Relaxed surfaces of AlMn4B4 (Immm)

Miller indices refer to the conventional cell with roughly a = 2.9 Å, b = 18.7 Å, c = 3.0 Å. A slab's termination, or an adsorbate's site, needn't be the most stable one. Unless it was free, the lattice is the bulk crystal's, which may come from another functional.

A (010) slab with Al2 beyond the crystal's formula (Al4B8Mn8), relaxed in r2SCAN:
20
Lattice="2.971 0 0 0 5.8523 0 0 0 23.7413" pbc="T T F"
Al 0 2.922 7.123
Al 0 5.849 7.123
Mn 1.486 1.458 8.724
Mn 1.486 4.384 8.724
B 0 0.013 9.432
B 0 2.94 9.432
B 1.486 0.001 10.384
B 1.486 2.928 10.384
Mn 0 1.475 11.072
Mn 0 4.402 11.072
Mn 1.486 2.923 12.669
Mn 1.486 5.85 12.669
B 0 1.471 13.357
B 0 4.397 13.357
B 1.486 1.459 14.309
B 1.486 4.385 14.309
Mn 0 0.015 15.018
Mn 0 2.941 15.018
Al 1.486 1.476 16.618
Al 1.486 4.403 16.618

A (010) slab with Al2 beyond the crystal's formula (Al10B32Mn32), relaxed in r2SCAN:
74
Lattice="2.971 0 0 0 11.7047 0 0 0 33.2026" pbc="T T F"
Al 0 2.838 7.119
Al 0 8.86 7.133
Al 0 0.019 7.164
Mn 1.486 4.357 8.684
Mn 1.486 7.345 8.683
Mn 1.486 1.446 8.777
Mn 1.486 10.264 8.764
B 0 2.923 9.434
B 0 5.868 9.362
B 0 8.82 9.431
B 0 0.016 9.468
B 1.486 5.866 10.317
B 1.486 0.004 10.434
B 1.486 2.926 10.395
B 1.486 8.802 10.389
Mn 0 4.416 11.043
Mn 0 7.323 11.045
Mn 0 1.479 11.102
Mn 0 10.26 11.098
Mn 1.486 5.847 12.641
Mn 1.486 -0.001 12.691
Mn 1.486 2.931 12.667
Mn 1.486 8.77 12.659
B 0 4.402 13.346
B 0 7.316 13.341
B 0 1.475 13.364
B 0 10.246 13.359
B 1.486 1.467 14.323
B 1.486 4.391 14.306
B 1.486 7.303 14.303
B 1.486 10.23 14.32
Mn 0 0.011 15.001
Mn 0 2.943 14.994
Mn 0 5.86 14.984
Mn 0 8.78 14.989
Al 1.486 1.48 16.609
Al 1.486 4.398 16.602
Al 1.486 7.316 16.595
Al 1.486 10.25 16.602
Mn 0 0.016 18.215
Mn 0 2.936 18.22
Mn 0 5.853 18.21
Mn 0 8.785 18.203
B 1.486 1.493 18.901
B 1.486 4.405 18.898
B 1.486 7.329 18.881
B 1.486 10.271 18.884
B 0 7.321 19.84
B 0 10.255 19.845
B 0 1.48 19.863
B 0 4.394 19.858
Mn 1.486 0.026 20.545
Mn 1.486 5.865 20.537
Mn 1.486 8.797 20.514
Mn 1.486 2.949 20.562
Mn 0 7.317 22.102
Mn 0 10.24 22.106
Mn 0 1.473 22.158
Mn 0 4.381 22.16
B 1.486 5.87 22.808
B 1.486 8.792 22.77
B 1.486 11.699 22.815
B 1.486 2.931 22.886
B 0 8.78 23.736
B 0 2.928 23.841
B 0 5.874 23.77
B 0 11.681 23.773
Mn 1.486 7.35 24.427
Mn 1.486 10.237 24.44
Mn 1.486 1.452 24.521
Mn 1.486 4.44 24.519
Al 0 8.777 26.039
Al 0 5.958 26.084
Al 0 11.642 26.071

A (010) slab with Al5B2Mn4 beyond the crystal's formula (Al12B30Mn32), relaxed in r2SCAN:
74
Lattice="5.9421 0 0 2.971 5.8523 0 0 0 33.2026" pbc="T T F"
Al 2.971 0.043 7.174
Al 5.942 0.05 7.23
Al 2.971 2.843 7.186
Al 5.942 2.874 7.175
Mn 4.455 4.376 8.724
Mn 7.429 4.376 8.724
Mn 1.502 1.461 8.816
Mn 4.44 1.461 8.816
B 5.942 5.822 9.445
B 2.971 2.932 9.467
B 5.942 2.886 9.464
B 1.485 2.922 10.42
B 4.457 2.922 10.42
B 4.478 5.835 10.416
B 7.406 5.835 10.416
Mn 2.971 4.427 11.036
Mn 2.971 1.441 11.104
Mn 5.942 1.382 11.071
Mn 5.942 4.359 11.09
Mn 1.486 0 12.668
Mn 4.456 0 12.668
Mn 1.492 2.929 12.664
Mn 4.45 2.929 12.664
B 5.942 1.461 13.35
B 2.971 1.452 13.353
B 2.971 4.383 13.353
B 5.942 4.381 13.357
B 1.484 1.468 14.312
B 4.458 1.468 14.312
B 4.456 4.395 14.315
B 7.428 4.395 14.315
Mn 2.971 2.918 14.991
Mn 5.942 2.918 14.993
Mn 2.971 5.845 14.992
Mn 5.942 5.844 14.996
Al 1.486 1.454 16.602
Al 4.457 1.454 16.602
Al 4.455 4.38 16.602
Al 7.429 4.38 16.602
Mn 2.971 2.916 18.212
Mn 5.942 2.917 18.208
Mn 2.971 5.843 18.213
Mn 5.942 5.843 18.211
B 1.487 1.441 18.892
B 4.455 1.441 18.892
B 4.456 4.366 18.889
B 7.428 4.366 18.889
B 5.942 4.38 19.847
B 2.971 1.447 19.854
B 5.942 1.456 19.851
B 2.971 4.378 19.851
Mn 1.485 2.908 20.536
Mn 4.457 2.908 20.536
Mn 4.45 5.831 20.539
Mn 7.434 5.831 20.539
Mn 2.971 1.526 22.133
Mn 5.942 1.467 22.1
Mn 5.942 4.401 22.113
Mn 2.971 4.334 22.168
B 4.478 2.925 22.788
B 7.406 2.925 22.788
B 4.457 5.838 22.784
B 7.427 5.838 22.784
B 2.971 0.022 23.74
B 2.971 5.828 23.737
B 5.942 2.938 23.759
Mn 1.469 1.447 24.387
Mn 4.474 1.447 24.387
Mn 4.455 4.385 24.48
Mn 7.429 4.385 24.48
Al 2.971 0.037 26.029
Al 5.942 0.066 26.017
Al 2.971 2.856 25.975
Al 5.942 2.862 26.029
